Relaxed point defects in PtZn2O4 (Cm)

Each is one defect in a periodic cell, named by the atoms that it adds and removes. Nearby atoms may have rearranged, and its site needn't be the most stable one. Unless it was free, the lattice is the bulk crystal's, which may come from another functional.

One O vacancy (O63Pt16Zn32, charge +2), loosely relaxed in r2SCAN:
111
Lattice="5.992 -6.0421 -8.5088 5.992 6.0421 -8.5088 12.0951 0 0.0997" pbc="T T T"
Zn 19.563 0 -16.008
Pt 13.486 0.001 -15.921
Pt 16.529 0 -15.897
Zn 22.472 0 -15.915
O 10.334 0 -13.886
O 13.532 -0.003 -13.921
O 16.425 0.002 -13.879
Pt 21.068 -1.532 -13.765
O 19.732 0 -13.815
Pt 21.068 1.532 -13.763
Zn 14.989 -1.453 -13.702
Zn 14.987 1.452 -13.701
Zn 11.98 -0.002 -12.79
Zn 17.99 0 -12.724
O 9.031 -1.632 -11.815
O 9.03 1.631 -11.814
Pt 10.51 -3.052 -11.682
Zn 13.526 -3.045 -11.659
O 15.086 -1.63 -11.665
O 15.085 1.628 -11.663
Pt 10.509 3.049 -11.683
Zn 13.525 3.044 -11.659
Pt 16.556 -3.002 -11.64
Zn 19.56 -3.013 -11.61
O 11.956 -1.594 -11.555
O 11.956 1.591 -11.555
Pt 16.555 3 -11.638
Zn 19.559 3.012 -11.61
O 18.025 -1.6 -11.529
O 18.025 1.6 -11.529
Zn 9.545 0 -11.018
Zn 15.243 -0.002 -10.601
O 10.629 -2.966 -9.656
O 10.628 2.963 -9.656
Zn 12.16 -4.627 -9.557
O 16.64 -3.109 -9.602
O 7.35 -3.014 -9.61
O 13.405 -2.973 -9.576
O 7.349 3.013 -9.609
O 13.404 2.971 -9.576
O 16.639 3.108 -9.601
Zn 12.16 4.625 -9.559
Pt 18.085 -4.523 -9.475
Pt 12.036 -1.527 -9.518
Zn 18.029 -1.55 -9.479
O 10.662 -0.001 -9.483
Pt 12.035 1.526 -9.519
Zn 18.028 1.548 -9.478
Pt 18.084 4.522 -9.473
O 13.425 0 -9.413
O 16.756 -0.002 -9.356
Zn 8.962 -3.049 -8.471
Zn 8.962 3.047 -8.472
Zn 14.956 -3.017 -8.4
Zn 14.955 3.016 -8.399
O 11.994 -4.671 -7.457
O 6.024 -4.632 -7.544
O 12.068 -1.408 -7.49
O 5.977 -1.35 -7.545
O 5.976 1.349 -7.542
O 12.067 1.406 -7.491
O 6.026 4.631 -7.544
O 11.994 4.67 -7.46
Zn 10.434 0 -7.422
O 8.999 -4.689 -7.343
O 8.97 -1.435 -7.331
O 15.051 -1.346 -7.288
Zn 7.476 -0.001 -7.33
Pt 13.534 0 -7.347
Pt 16.579 -0.001 -7.337
O 15.051 1.346 -7.286
O 8.968 1.434 -7.33
O 9 4.688 -7.345
O 15.072 -4.581 -7.25
O 15.073 4.58 -7.249
Zn 6.068 -2.945 -6.363
Zn 6.067 2.945 -6.363
Zn 12.114 -3.122 -6.318
Zn 12.114 3.123 -6.319
O 4.378 0.002 -5.432
Pt 9.03 -1.531 -5.295
O 7.68 -0.001 -5.285
O 10.385 -0.001 -5.341
O 13.556 -0.002 -5.342
Pt 9.03 1.529 -5.293
O 4.394 -3.044 -5.213
O 7.66 -3 -5.234
O 10.446 -2.986 -5.161
O 13.708 -3.044 -5.183
O 4.396 3.047 -5.211
O 7.661 2.999 -5.236
O 10.445 2.987 -5.162
O 13.707 3.044 -5.182
Zn 15.021 -1.447 -5.132
Zn 15.019 1.447 -5.131
Zn 5.911 0 -4.212
Zn 11.979 -0.002 -4.184
O 9.114 -1.626 -3.271
O 9.115 1.624 -3.272
O 3.043 -1.627 -3.204
O 3.042 1.627 -3.202
O 5.974 -1.63 -3.109
O 5.974 1.629 -3.108
O 12.027 -1.611 -2.996
O 12.029 1.61 -2.996
Zn 3.212 -0.001 -2.118
Zn 9.095 -0.001 -2.119
O 1.381 -0.001 -0.966
O 7.593 -0.001 -0.996
O 10.748 0 -0.953
O 4.666 -0.003 -0.885

One Zn vacancy (O64Pt16Zn31, charge -2), loosely relaxed in r2SCAN:
111
Lattice="5.992 -6.0421 -8.5088 5.992 6.0421 -8.5088 12.0951 0 0.0997" pbc="T T T"
Zn 19.586 -0.061 -16.029
Pt 13.49 0.001 -15.915
Pt 16.555 -0.005 -15.915
Zn 22.441 0.083 -15.946
O 10.376 -0.041 -13.911
O 13.529 0.022 -13.904
O 16.434 -0.02 -13.897
Pt 21.096 -1.539 -13.76
O 19.748 -0.03 -13.789
Zn 14.98 -1.447 -13.686
Zn 15.03 1.472 -13.715
Pt 21.093 1.489 -13.733
Zn 11.954 -0.006 -12.748
Zn 17.998 0.023 -12.745
O 9.071 -1.612 -11.821
O 9.045 1.622 -11.779
Pt 10.527 -3.037 -11.68
O 15.106 -1.635 -11.654
Pt 10.498 3.043 -11.68
Zn 13.517 3.032 -11.661
Zn 19.533 2.973 -11.694
Pt 16.599 -2.997 -11.641
Zn 19.594 -2.959 -11.595
O 11.989 -1.612 -11.563
O 18.041 -1.602 -11.598
O 11.965 1.611 -11.554
O 15.059 1.602 -11.647
O 17.995 1.617 -11.576
Pt 16.522 2.989 -11.627
Zn 13.577 -3.039 -11.535
Zn 9.012 0.003 -10.649
Zn 15.22 -0.025 -10.542
O 16.792 -3.057 -9.661
O 10.61 -2.935 -9.657
O 10.613 2.992 -9.65
Zn 12.168 -4.65 -9.581
O 7.412 -3.066 -9.627
O 7.369 3.05 -9.638
O 13.417 2.975 -9.567
O 16.692 3.063 -9.576
Zn 12.167 4.617 -9.584
Pt 18.122 -4.51 -9.505
Pt 12.005 -1.49 -9.516
Zn 18.148 -1.448 -9.489
O 7.491 -0.031 -9.547
O 10.637 0.049 -9.492
Zn 18.197 1.416 -9.512
Pt 12.012 1.544 -9.516
Pt 18.092 4.506 -9.471
O 13.333 -2.953 -9.435
O 13.399 0.031 -9.412
O 16.68 0.025 -9.324
Zn 8.979 -3.037 -8.451
Zn 8.94 3.04 -8.469
Zn 15.021 2.996 -8.43
O 6.036 -4.628 -7.568
O 12.07 -4.725 -7.529
O 5.925 -1.36 -7.485
O 12.114 -1.397 -7.512
Zn 7.511 -0.006 -7.54
O 5.942 1.373 -7.499
O 12.019 1.443 -7.495
O 6.036 4.635 -7.543
O 11.997 4.641 -7.476
Zn 10.427 -0.029 -7.429
O 9.018 -4.698 -7.35
Zn 13.457 -3.159 -7.339
O 8.998 -1.468 -7.287
Pt 13.517 0.042 -7.339
Pt 16.55 0.007 -7.317
O 15.044 1.389 -7.251
O 9.001 1.466 -7.303
O 15.105 4.569 -7.262
O 9 4.691 -7.333
O 14.993 -4.578 -7.201
O 14.98 -1.301 -7.239
Zn 6.034 -2.931 -6.38
Zn 6.082 2.927 -6.364
Zn 12.099 3.11 -6.304
O 4.368 0.002 -5.396
O 7.659 0.03 -5.358
O 13.765 -3.084 -5.275
Pt 9.002 -1.538 -5.276
O 10.364 -0.004 -5.333
O 13.541 0.032 -5.332
Pt 9.017 1.539 -5.295
O 4.41 -3.088 -5.194
O 7.624 -3.004 -5.231
Zn 15.02 -1.466 -5.159
O 4.42 3.04 -5.206
O 7.658 3.016 -5.206
O 10.429 2.994 -5.185
O 13.711 3.048 -5.181
O 10.357 -2.99 -5.104
Zn 15.02 1.448 -5.114
Zn 5.953 0.012 -4.261
Zn 11.966 -0.034 -4.197
O 9.124 1.633 -3.256
O 3.021 -1.636 -3.224
O 9.074 -1.621 -3.237
O 3.061 1.631 -3.197
O 5.967 -1.619 -3.127
O 6.002 1.633 -3.107
O 12.016 -1.628 -2.999
O 12.076 1.608 -3.031
Zn 3.188 -0.014 -2.127
Zn 9.131 0.024 -2.11
O 1.412 -0.037 -0.956
O 7.603 -0.04 -1.032
O 10.761 0.008 -0.955
O 4.659 -0.021 -0.91

One Pt vacancy (O64Pt15Zn32, charge -4), loosely relaxed in r2SCAN:
111
Lattice="5.992 -6.0421 -8.5088 5.992 6.0421 -8.5088 12.0951 0 0.0997" pbc="T T T"
Zn 19.616 -0.001 -16.032
Pt 16.55 -0.003 -15.902
Zn 22.763 -0.001 -15.774
Zn 14.813 -1.396 -13.877
O 16.451 0.003 -13.893
Zn 14.812 1.393 -13.874
O 10.307 -0.001 -13.833
O 19.723 0 -13.79
Pt 21.057 -1.532 -13.749
Pt 21.058 1.532 -13.748
O 13.539 -0.003 -13.509
Zn 11.914 -0.002 -12.692
Zn 17.958 0 -12.728
O 9.033 -1.637 -11.8
O 9.033 1.635 -11.8
Pt 10.499 -3.064 -11.675
Zn 13.54 -3.01 -11.68
O 15.105 -1.655 -11.72
O 15.105 1.653 -11.717
Zn 13.541 3.007 -11.679
Pt 10.5 3.06 -11.676
Pt 16.566 -3.018 -11.636
Zn 19.57 -3.03 -11.586
O 18.019 -1.627 -11.579
O 18.02 1.626 -11.577
Pt 16.566 3.015 -11.634
Zn 19.57 3.028 -11.586
O 11.947 -1.639 -11.526
O 11.948 1.635 -11.526
Zn 9.024 -0.001 -10.676
Zn 15.251 -0.002 -10.705
O 10.633 -2.978 -9.652
O 10.633 2.975 -9.653
Zn 12.152 -4.625 -9.557
O 7.379 -3.058 -9.609
O 16.674 -3.052 -9.596
O 13.426 -2.968 -9.575
O 7.503 -0.002 -9.577
O 13.427 2.965 -9.575
O 16.676 3.049 -9.593
O 7.379 3.055 -9.608
Zn 12.153 4.621 -9.559
Pt 12.028 -1.532 -9.512
Zn 18.188 -1.44 -9.515
O 10.662 -0.001 -9.505
Zn 18.189 1.437 -9.514
Pt 12.028 1.529 -9.512
Pt 18.099 -4.532 -9.437
O 13.415 -0.001 -9.417
O 16.667 -0.003 -9.376
Pt 18.103 4.53 -9.437
Zn 8.941 -3.134 -8.42
Zn 15.033 -3.043 -8.413
Zn 15.033 3.041 -8.411
Zn 8.941 3.131 -8.422
O 5.911 -4.511 -7.562
Zn 7.527 -0.001 -7.567
O 5.914 4.51 -7.562
O 12.054 -4.651 -7.484
O 12.063 -1.406 -7.477
O 5.94 -1.346 -7.522
Zn 10.412 0 -7.454
O 5.939 1.344 -7.518
O 12.062 1.404 -7.477
O 12.057 4.649 -7.487
Pt 13.524 0 -7.354
Pt 16.567 -0.001 -7.358
O 9.214 -4.592 -7.289
O 9.001 -1.455 -7.311
O 15.03 -1.358 -7.291
O 15.031 1.357 -7.289
O 8.999 1.453 -7.31
O 9.214 4.589 -7.291
O 15.073 -4.603 -7.238
O 15.076 4.602 -7.238
Zn 6.063 -2.974 -6.449
Zn 6.06 2.973 -6.448
Zn 12.063 -3.149 -6.314
Zn 12.063 3.148 -6.315
O 4.382 0.001 -5.437
O 7.671 -0.001 -5.354
Pt 9.028 -1.52 -5.298
O 10.408 -0.001 -5.346
O 13.561 -0.003 -5.349
Pt 9.028 1.519 -5.297
O 4.38 -3.04 -5.203
O 13.693 -3.036 -5.19
O 7.625 -2.947 -5.238
O 7.623 2.945 -5.239
O 4.38 3.042 -5.201
O 13.693 3.035 -5.189
O 10.449 -2.958 -5.145
Zn 15.028 -1.451 -5.133
Zn 15.026 1.449 -5.132
O 10.445 2.961 -5.147
Zn 5.943 -0.001 -4.253
Zn 11.992 -0.001 -4.156
O 9.104 -1.611 -3.255
O 9.103 1.609 -3.255
O 3.043 -1.601 -3.209
O 3.042 1.599 -3.208
O 5.985 -1.624 -3.117
O 5.984 1.62 -3.117
O 12.052 -1.599 -3.012
O 12.052 1.597 -3.013
Zn 9.145 -0.001 -2.083
Zn 3.063 -0.002 -1.987
O 1.33 0 -1.06
O 7.588 -0.001 -1.03
O 4.662 -0.004 -0.913
O 10.74 -0.002 -0.919

One Pt vacancy (O64Pt15Zn32, charge -3, atomic moments summing to 0.9 μB), loosely relaxed in r2SCAN:
111
Lattice="5.992 -6.0421 -8.5088 5.992 6.0421 -8.5088 12.0951 0 0.0997" pbc="T T T"
Zn 19.644 -0.001 -16.041
Pt 16.522 0 -15.902
Zn 22.781 -0.002 -15.767
O 16.421 0.003 -13.896
Zn 14.799 -1.402 -13.839
O 10.31 -0.001 -13.837
O 19.721 -0.001 -13.803
Zn 14.798 1.399 -13.836
Pt 21.059 -1.532 -13.749
Pt 21.06 1.531 -13.749
O 13.522 -0.002 -13.562
Zn 11.917 -0.003 -12.693
Zn 17.955 0 -12.732
O 9.034 -1.636 -11.801
O 9.035 1.633 -11.801
Pt 10.498 -3.063 -11.673
Zn 13.536 -3.02 -11.674
O 15.098 -1.654 -11.709
O 15.098 1.652 -11.706
Zn 13.537 3.018 -11.673
Pt 10.499 3.06 -11.674
Pt 16.562 -3.012 -11.638
Zn 19.566 -3.026 -11.591
O 18.016 -1.624 -11.583
O 18.017 1.622 -11.582
Pt 16.563 3.01 -11.636
Zn 19.567 3.023 -11.591
O 11.949 -1.639 -11.525
O 11.95 1.635 -11.526
Zn 9.026 -0.001 -10.676
Zn 15.245 -0.002 -10.688
Zn 12.153 -4.629 -9.564
O 7.383 -3.059 -9.61
O 16.676 -3.058 -9.602
O 10.632 -2.986 -9.646
O 13.415 -2.978 -9.563
O 7.508 -0.001 -9.571
O 10.632 2.983 -9.647
O 13.416 2.976 -9.563
O 7.384 3.057 -9.609
O 16.676 3.053 -9.6
Zn 12.153 4.627 -9.565
Pt 12.022 -1.539 -9.511
Zn 18.19 -1.436 -9.519
O 10.665 -0.001 -9.502
Zn 18.19 1.433 -9.516
Pt 12.023 1.536 -9.512
Pt 18.105 -4.525 -9.442
O 13.401 -0.001 -9.412
O 16.669 -0.003 -9.374
Pt 18.105 4.522 -9.441
Zn 8.939 -3.102 -8.439
Zn 15.031 -3.036 -8.414
Zn 15.032 3.034 -8.413
Zn 8.94 3.099 -8.441
O 5.948 -4.518 -7.565
Zn 7.525 -0.002 -7.564
O 5.948 4.515 -7.565
O 12.021 -4.687 -7.464
O 12.063 -1.413 -7.477
O 5.938 -1.347 -7.523
Zn 10.417 -0.001 -7.451
O 5.939 1.344 -7.518
O 12.063 1.41 -7.477
O 12.021 4.686 -7.467
Pt 16.569 -0.001 -7.359
O 9.238 -4.602 -7.3
O 9.009 -1.463 -7.31
O 15.028 -1.357 -7.292
Pt 13.525 -0.001 -7.344
O 15.028 1.354 -7.291
O 9.007 1.46 -7.311
O 9.241 4.599 -7.302
O 15.081 -4.598 -7.239
O 15.082 4.597 -7.239
Zn 6.057 -2.968 -6.445
Zn 6.056 2.966 -6.444
Zn 12.079 -3.147 -6.308
Zn 12.078 3.146 -6.31
O 4.381 0.001 -5.439
O 7.678 -0.001 -5.356
Pt 9.03 -1.522 -5.299
O 10.407 -0.001 -5.347
O 13.562 -0.003 -5.345
Pt 9.029 1.52 -5.3
O 4.383 -3.046 -5.198
O 7.63 -2.951 -5.242
O 10.444 -2.968 -5.152
O 13.698 -3.04 -5.193
O 7.628 2.949 -5.244
O 4.384 3.046 -5.196
O 10.441 2.971 -5.155
O 13.697 3.038 -5.192
Zn 15.029 -1.45 -5.135
Zn 15.027 1.449 -5.134
Zn 5.943 -0.001 -4.261
Zn 11.991 -0.001 -4.157
O 9.105 -1.609 -3.256
O 9.104 1.608 -3.257
O 3.041 -1.606 -3.211
O 3.04 1.604 -3.211
O 5.98 -1.62 -3.115
O 5.979 1.617 -3.115
O 12.047 -1.602 -3.013
O 12.046 1.6 -3.014
Zn 9.151 0 -2.079
Zn 3.066 -0.001 -2.019
O 1.336 -0.001 -1.046
O 7.586 0 -1.025
O 4.643 -0.003 -0.903
O 10.749 -0.001 -0.907

One interstitial O atom (O65Pt16Zn32, charge -2), loosely relaxed in r2SCAN:
113
Lattice="5.992 -6.0421 -8.5088 5.992 6.0421 -8.5088 12.0951 0 0.0997" pbc="T T T"
Zn 19.553 0.001 -16.03
Pt 13.464 0 -15.886
Pt 16.52 0.001 -15.933
Zn 22.447 0.001 -15.913
O 10.328 0.001 -13.915
O 13.54 -0.002 -13.887
O 16.445 0.002 -13.913
Pt 21.066 -1.53 -13.763
O 19.712 0.002 -13.834
Pt 21.067 1.533 -13.762
Zn 14.992 -1.446 -13.707
Zn 14.991 1.446 -13.707
Zn 11.953 -0.002 -12.779
Zn 17.996 0.001 -12.724
O 9.07 -1.583 -11.827
O 9.071 1.583 -11.826
Pt 10.576 -2.957 -11.708
Zn 13.56 -3.035 -11.677
O 15.076 -1.587 -11.699
O 15.076 1.584 -11.698
Pt 10.581 2.952 -11.709
Zn 13.562 3.032 -11.677
Pt 16.551 -2.962 -11.621
Zn 19.593 -3.013 -11.562
O 12.1 -1.558 -11.6
O 18.026 -1.597 -11.553
O 12.105 1.551 -11.6
O 18.027 1.595 -11.553
Pt 16.551 2.959 -11.619
Zn 19.595 3.015 -11.558
Zn 9.04 0 -10.655
Zn 15.256 -0.001 -10.59
O 10.664 -2.941 -9.67
O 10.665 2.939 -9.669
Zn 12.129 -4.617 -9.602
O 7.346 -3.057 -9.57
O 13.436 -2.985 -9.591
O 16.669 -3.034 -9.589
Pt 12.076 -1.511 -9.579
O 13.453 -0.002 -9.585
Pt 12.077 1.51 -9.58
O 13.437 2.982 -9.591
O 16.667 3.03 -9.587
O 7.344 3.054 -9.566
Zn 12.13 4.614 -9.603
Zn 18.203 -1.414 -9.484
O 7.539 -0.001 -9.521
O 10.707 -0.001 -9.543
Zn 18.202 1.411 -9.482
Pt 18.053 -4.508 -9.448
Pt 18.05 4.503 -9.447
O 16.701 -0.002 -9.314
Zn 8.985 -3.041 -8.488
Zn 8.985 3.04 -8.489
Zn 15.001 -2.975 -8.411
Zn 15 2.975 -8.409
O 12.083 -1.419 -7.557
O 12.08 1.421 -7.558
O 11.983 -4.658 -7.487
O 6.004 -4.643 -7.505
O 5.946 -1.364 -7.468
Zn 7.539 0 -7.517
Zn 10.479 0.001 -7.452
Pt 13.548 0.003 -7.487
O 5.946 1.362 -7.463
O 6.004 4.642 -7.502
O 11.984 4.66 -7.491
O 8.997 -4.691 -7.35
O 8.998 4.691 -7.352
O 15.047 -4.568 -7.266
O 9.061 -1.462 -7.31
O 15.04 -1.348 -7.299
Pt 16.561 -0.001 -7.296
O 15.042 1.349 -7.297
O 9.058 1.462 -7.31
O 15.049 4.569 -7.267
Zn 12.131 -3.095 -6.336
Zn 6.055 -2.929 -6.345
Zn 6.054 2.928 -6.345
Zn 12.131 3.097 -6.339
O 13.44 0.008 -5.599
O 4.311 0.002 -5.378
O 7.693 -2.995 -5.265
Pt 9.069 -1.526 -5.297
O 7.717 0 -5.346
O 10.439 0 -5.307
Pt 9.069 1.526 -5.297
O 7.692 2.994 -5.266
O 4.407 -3.081 -5.217
O 10.47 -2.995 -5.154
O 13.702 -3.036 -5.169
O 10.468 2.997 -5.156
O 13.701 3.041 -5.17
O 4.407 3.084 -5.217
Zn 14.841 -1.324 -4.926
Zn 14.845 1.331 -4.935
Zn 5.909 -0.002 -4.253
Zn 12.063 -0.002 -4.1
O 13.809 -0.015 -3.363
O 9.118 -1.631 -3.259
O 9.118 1.629 -3.259
O 6.009 -1.653 -3.151
O 6.006 1.65 -3.152
O 3.168 -1.811 -3.12
O 3.162 1.807 -3.128
O 11.97 1.699 -2.951
O 11.967 -1.703 -2.948
Zn 3.083 0 -2.15
Zn 9.082 -0.001 -2.126
O 7.555 -0.001 -1.019
O 1.317 -0.003 -0.876
O 4.607 -0.002 -0.937
O 10.704 -0.001 -0.941

One interstitial O atom (O65Pt16Zn32, charge -1, atomic moments summing to 0.8 μB), loosely relaxed in r2SCAN:
113
Lattice="5.992 -6.0421 -8.5088 5.992 6.0421 -8.5088 12.0951 0 0.0997" pbc="T T T"
Zn 19.551 0 -16.025
Pt 13.459 -0.001 -15.861
Pt 16.519 -0.001 -15.915
Zn 22.449 -0.001 -15.917
O 10.335 0.002 -13.911
O 13.529 -0.004 -13.854
O 16.431 -0.001 -13.901
Pt 21.07 -1.526 -13.768
O 19.723 0 -13.831
Pt 21.066 1.529 -13.77
Zn 14.982 -1.446 -13.693
Zn 14.979 1.442 -13.692
Zn 11.943 0.002 -12.754
Zn 17.992 -0.002 -12.729
O 9.069 -1.594 -11.83
O 9.063 1.601 -11.832
Pt 10.558 -2.987 -11.713
Zn 13.549 -3.041 -11.667
O 15.071 -1.602 -11.681
O 15.053 1.59 -11.68
Pt 10.547 2.998 -11.714
Zn 13.542 3.043 -11.669
Pt 16.553 -2.963 -11.625
Zn 19.598 -2.997 -11.589
O 12.054 -1.571 -11.569
O 18.029 -1.606 -11.568
O 12.036 1.584 -11.571
O 18.021 1.598 -11.568
Pt 16.54 2.951 -11.622
Zn 19.582 2.995 -11.591
Zn 9.047 0.004 -10.662
Zn 15.238 -0.003 -10.584
O 10.649 -2.95 -9.676
O 10.642 2.953 -9.676
Zn 12.143 -4.616 -9.586
O 7.364 -3.067 -9.599
O 13.424 -2.984 -9.578
O 16.677 -3.043 -9.597
O 13.421 2.986 -9.579
O 16.671 3.037 -9.595
O 7.36 3.062 -9.601
Zn 12.143 4.618 -9.587
Pt 12.06 -1.517 -9.547
Zn 18.215 -1.416 -9.508
O 7.541 -0.001 -9.537
O 10.695 0 -9.522
O 13.432 0.004 -9.506
Zn 18.212 1.413 -9.505
Pt 12.055 1.522 -9.549
Pt 18.064 -4.508 -9.443
Pt 18.06 4.504 -9.45
O 16.705 -0.004 -9.342
Zn 8.975 -3.047 -8.48
Zn 8.971 3.044 -8.48
Zn 15.007 -2.99 -8.427
Zn 15.003 2.99 -8.424
O 11.98 -4.664 -7.472
O 6.003 -4.639 -7.505
O 5.958 -1.371 -7.496
O 12.088 -1.411 -7.519
Zn 7.543 -0.002 -7.534
Zn 10.458 -0.002 -7.455
O 5.959 1.367 -7.493
O 12.088 1.408 -7.522
O 6.006 4.635 -7.509
O 11.981 4.663 -7.476
Pt 13.557 -0.003 -7.42
O 8.99 -4.692 -7.334
O 15.051 -4.572 -7.27
O 9.05 -1.47 -7.308
O 15.062 -1.353 -7.301
Pt 16.592 0 -7.332
O 15.059 1.351 -7.295
O 9.049 1.466 -7.308
O 15.053 4.572 -7.269
O 8.99 4.69 -7.337
Zn 6.07 -2.928 -6.362
Zn 6.074 2.93 -6.365
Zn 12.116 -3.107 -6.325
Zn 12.121 3.105 -6.327
O 13.542 -0.002 -5.49
O 4.366 0.002 -5.414
O 7.71 0 -5.354
Pt 9.054 -1.527 -5.297
O 10.427 -0.003 -5.327
Pt 9.057 1.524 -5.297
O 7.685 2.991 -5.251
O 4.405 -3.07 -5.227
O 7.68 -2.994 -5.249
O 10.456 -2.996 -5.152
O 13.705 -3.042 -5.188
O 10.46 2.992 -5.154
O 13.708 3.043 -5.186
O 4.412 3.078 -5.227
Zn 14.989 -1.42 -5.1
Zn 14.991 1.425 -5.096
Zn 5.943 0.006 -4.259
Zn 12.013 -0.006 -4.153
O 9.113 -1.632 -3.257
O 9.12 1.627 -3.256
O 3.12 -1.729 -3.212
O 3.146 1.739 -3.213
O 5.991 -1.635 -3.139
O 13.66 -0.003 -3.131
O 5.999 1.642 -3.139
O 11.958 -1.699 -2.965
O 11.982 1.682 -2.958
Zn 3.164 0.006 -2.138
Zn 9.089 -0.002 -2.123
O 7.566 0.001 -1.012
O 4.632 0 -0.915
O 10.712 -0.001 -0.938
O 1.327 -0.002 -0.833

One interstitial Zn atom (O64Pt16Zn33, charge +2), loosely relaxed in r2SCAN:
113
Lattice="5.992 -6.0421 -8.5088 5.992 6.0421 -8.5088 12.0951 0 0.0997" pbc="T T T"
Zn 19.561 -0.012 -16.011
Pt 13.472 -0.052 -15.924
Pt 16.52 -0.009 -15.899
Zn 22.439 0.001 -15.913
O 10.311 0.012 -13.896
O 13.5 -0.003 -13.917
O 16.418 -0.01 -13.887
Pt 21.062 -1.529 -13.755
O 19.708 -0.024 -13.825
Zn 14.977 -1.456 -13.698
Zn 14.972 1.414 -13.688
Pt 21.014 1.509 -13.731
Zn 11.915 0.042 -12.757
Zn 17.983 -0.003 -12.729
O 9.021 -1.625 -11.808
O 8.987 1.604 -11.771
Pt 10.524 -2.99 -11.677
O 15.124 -1.601 -11.667
O 15.026 1.63 -11.681
Zn 13.58 -2.964 -11.62
Pt 16.572 -3.002 -11.628
Zn 19.569 -3.003 -11.641
O 11.992 -1.563 -11.553
O 18.045 -1.64 -11.582
O 17.948 1.592 -11.552
Pt 10.423 3.033 -11.633
Zn 13.525 3.033 -11.586
Pt 16.512 2.991 -11.639
Zn 19.512 2.953 -11.575
O 11.939 1.644 -11.542
Zn 9.014 -0.02 -10.639
Zn 15.222 0.013 -10.566
O 10.719 -2.96 -9.672
O 16.712 -3.067 -9.588
Zn 18.16 -1.38 -9.584
O 7.336 3.038 -9.592
O 10.632 2.993 -9.615
O 16.638 3.059 -9.613
Zn 12.217 -4.593 -9.516
Pt 18.07 -4.559 -9.49
O 13.463 -2.929 -9.539
Pt 12.065 -1.49 -9.518
O 7.481 -0.018 -9.536
O 10.664 0 -9.488
Zn 18.16 1.427 -9.498
Pt 12.015 1.535 -9.503
O 13.383 2.998 -9.547
Pt 18.051 4.492 -9.477
Zn 12.127 4.625 -9.548
O 7.343 -3.065 -9.389
O 13.42 0.031 -9.391
O 16.667 -0.016 -9.301
Zn 9.207 -3.099 -8.542
Zn 8.942 3.035 -8.465
Zn 15.029 -2.987 -8.368
Zn 14.987 3.009 -8.406
O 6.016 -4.703 -7.58
Zn 7.533 0.103 -7.562
O 11.97 -4.664 -7.46
O 12.062 -1.395 -7.482
O 5.916 1.391 -7.487
O 12.061 1.416 -7.479
O 6.008 4.614 -7.547
Zn 10.422 -0.013 -7.442
O 11.988 4.678 -7.447
O 8.971 -4.696 -7.341
Zn 7.015 -3.009 -7.312
O 8.953 -1.527 -7.323
O 5.971 -1.334 -7.319
Pt 13.525 0.018 -7.325
Pt 16.565 0.013 -7.297
O 15.048 1.35 -7.259
O 9.033 1.459 -7.292
O 9.007 4.669 -7.329
O 15.039 -4.581 -7.231
O 15.035 -1.34 -7.226
O 15.067 4.572 -7.25
Zn 6.066 2.948 -6.352
Zn 12.074 -3.122 -6.314
Zn 12.107 3.119 -6.313
O 7.572 -2.932 -5.367
Zn 5.796 -1.888 -5.4
O 4.448 -0.074 -5.362
Pt 9.015 -1.523 -5.303
O 7.676 0.019 -5.343
O 10.385 -0.016 -5.334
O 13.555 0.029 -5.32
Pt 9.04 1.535 -5.281
O 10.386 -3.008 -5.169
O 7.666 2.999 -5.219
O 13.714 3.032 -5.2
O 4.391 3.052 -5.19
O 13.628 -3.084 -5.149
O 4.248 -3.024 -5.122
Zn 14.879 -1.466 -5.085
Zn 15.034 1.454 -5.11
O 10.449 2.984 -5.144
Zn 11.966 -0.008 -4.164
Zn 6.004 0.26 -4.158
O 5.938 -1.633 -3.279
O 9.058 -1.622 -3.276
O 2.966 -1.632 -3.162
O 9.105 1.635 -3.249
O 3.057 1.665 -3.172
O 11.991 -1.632 -2.999
O 12.053 1.622 -3.006
O 6.028 1.741 -3.037
Zn 3.185 -0.001 -2.111
Zn 9.078 0.004 -2.125
O 1.364 -0.043 -0.974
O 7.564 -0.024 -1.011
O 10.718 -0.014 -0.981
O 4.667 0.012 -0.901
